Relaxed structures: BiOBr on ZrSeS

In the stack, the two sheets are strained by up to about 3% to share a cell.

The stack (Bi24Br24O24S15Se15Zr15), relaxed in r2SCAN+rVV10:
117
Lattice="11.1169 0 0 -5.5584 16.3585 0 0 0 26.1199" pbc="T T F"
Se -0.001 2.175 7.003
Se 3.707 2.175 7.003
Se 7.412 2.176 7.005
Se 1.853 5.448 7.002
Se 5.56 5.447 7.005
Se 9.263 5.447 7.005
Se -0.001 8.719 7.003
Se 3.707 8.72 7.003
Se 7.412 8.718 7.005
Se -1.852 11.989 7.004
Se 1.853 11.992 7.003
Se 5.559 11.99 7.004
Se -3.706 15.261 7.003
Se 0.001 15.263 7.004
Se 3.705 15.263 7.004
Zr 1.853 3.27 8.616
Zr 5.558 3.268 8.62
Zr 9.265 3.268 8.62
Zr 0.001 6.541 8.618
Zr 3.705 6.541 8.618
Zr 7.411 6.54 8.621
Zr -1.852 9.812 8.62
Zr 1.853 9.814 8.619
Zr 5.558 9.812 8.62
Zr -3.705 13.084 8.619
Zr 0.001 13.084 8.62
Zr 3.706 13.084 8.62
Zr -5.558 16.355 8.619
Zr -1.853 16.355 8.618
Zr 1.853 16.355 8.621
S 1.854 1.096 9.987
S 5.556 1.099 10.007
S 9.266 1.1 10.01
S 0.005 4.372 9.998
S 3.701 4.372 9.992
S 7.411 4.37 10.013
S -1.851 7.642 10.009
S 1.854 7.648 9.99
S 5.556 7.643 10.007
S -3.705 10.91 10.005
S 0.002 10.917 10.004
S 3.704 10.918 10.002
S -1.855 14.183 9.999
S 1.853 14.189 10.008
S 5.561 14.184 10.002
Br 1.698 1.539 13.433
Br 7.26 1.535 13.415
Br -1.087 4.26 13.424
Br 4.486 4.259 13.429
Br 1.698 6.979 13.43
Br 7.259 6.986 13.415
Br -1.082 9.711 13.416
Br 4.481 9.708 13.418
Br -3.859 12.445 13.416
Br 1.7 12.435 13.413
Br -1.075 15.171 13.42
Br 4.474 15.168 13.417
Bi 4.481 1.532 15.015
Bi 10.035 1.532 15.013
Bi 1.699 4.259 15.016
Bi 7.258 4.259 15.012
Bi -1.082 6.985 15.014
Bi 4.48 6.986 15.015
Bi 1.699 9.713 15.015
Bi 7.258 9.71 15.013
Bi -1.08 12.438 15.014
Bi 4.478 12.438 15.014
Bi -3.859 15.163 15.015
Bi 1.7 15.165 15.013
O 0.31 0.169 16.272
O 3.089 0.17 16.271
O 5.869 0.17 16.271
O 8.647 0.17 16.271
O 0.31 2.897 16.272
O 3.089 2.897 16.272
O 5.869 2.896 16.272
O 8.647 2.896 16.272
O 0.31 5.622 16.272
O 3.089 5.623 16.272
O 5.869 5.624 16.272
O 8.647 5.624 16.272
O -2.47 8.35 16.271
O 0.31 8.35 16.271
O 3.089 8.35 16.271
O 5.869 8.35 16.271
O -2.469 11.076 16.27
O 0.31 11.076 16.271
O 3.089 11.076 16.27
O 5.868 11.076 16.271
O -2.469 13.802 16.271
O 0.31 13.802 16.271
O 3.089 13.802 16.271
O 5.868 13.802 16.27
Bi 1.7 1.533 17.528
Bi 7.258 1.534 17.529
Bi -1.08 4.259 17.528
Bi 4.479 4.259 17.528
Bi 1.7 6.985 17.528
Bi 7.258 6.984 17.529
Bi -1.079 9.711 17.529
Bi 4.479 9.711 17.529
Bi -3.859 12.438 17.529
Bi 1.7 12.439 17.529
Bi -1.08 15.166 17.528
Bi 4.479 15.166 17.529
Br 4.478 1.533 19.124
Br 10.037 1.533 19.124
Br 1.699 4.26 19.124
Br 7.258 4.26 19.124
Br -1.08 6.987 19.124
Br 4.478 6.987 19.124
Br 1.699 9.713 19.123
Br 7.258 9.713 19.123
Br -1.08 12.439 19.123
Br 4.478 12.439 19.123
Br -3.859 15.165 19.123
Br 1.699 15.165 19.124
